Relaxed structures from a DFT study of 4H-SiC (P63mc) with As on 6.25% of the Si sites (3.0×10²¹ cm⁻³); periodic array of neutral dopants, site beside 4 C (quasi-cubic), at the undoped r2SCAN lattice

They can include metastable forms, forms that only their symmetry keeps from distorting, and reference structures, such as a clean host or a free molecule. Many lattices were held, and may come from another functional.

A doped cell (Si15C16As), relaxed in r2SCAN on the undoped crystal's lattice:
{"group": "P3m1", "cell": {"a": 6.156, "c": 10.077}, "sites": [["As", "1c", "2/3", "1/3", 0.2489], ["C", "1a", 0, 0, 0.1875], ["C", "1a", 0, 0, 0.6878], ["C", "1b", "1/3", "2/3", 0.9371], ["C", "1c", "2/3", "1/3", 0.4415], ["C", "3d", 0.0093, 0.5047, 0.1858], ["C", "3d", 0.1665, 0.333, 0.4381], ["C", "3d", 0.3334, 0.1667, 0.9382], ["C", "3d", 0.5002, 0.0003, 0.6877], ["Si", "1a", 0, 0, 0.0003], ["Si", "1a", 0, 0, 0.501], ["Si", "1b", "1/3", "2/3", 0.7493], ["Si", "3d", 0.001, 0.5005, 0.9973], ["Si", "3d", 0.0039, 0.5019, 0.5016], ["Si", "3d", 0.1652, 0.3304, 0.2512], ["Si", "3d", 0.3332, 0.1666, 0.75]]}

A doped cell (Si15C16As), relaxed in r2SCAN on the undoped crystal's lattice:
{"group": "P3m1", "cell": {"a": 6.156, "c": 10.077}, "sites": [["As", "1a", 0, 0, 0.0006], ["C", "1a", 0, 0, 0.1923], ["C", "1a", 0, 0, 0.6886], ["C", "1b", "1/3", "2/3", 0.9374], ["C", "1c", "2/3", "1/3", 0.4379], ["C", "3d", 0.0004, 0.5002, 0.6869], ["C", "3d", 0.1666, 0.3332, 0.4383], ["C", "3d", 0.3424, 0.1712, 0.9362], ["C", "3d", 0.5001, 0.0002, 0.1877], ["Si", "1a", 0, 0, 0.5002], ["Si", "1b", "1/3", "2/3", 0.7488], ["Si", "1c", "2/3", "1/3", 0.2504], ["Si", "3d", 0.0001, 0.5, 0.4998], ["Si", "3d", 0.0026, 0.5013, 0.0017], ["Si", "3d", 0.1684, 0.3369, 0.2516], ["Si", "3d", 0.3356, 0.1678, 0.7472]]}
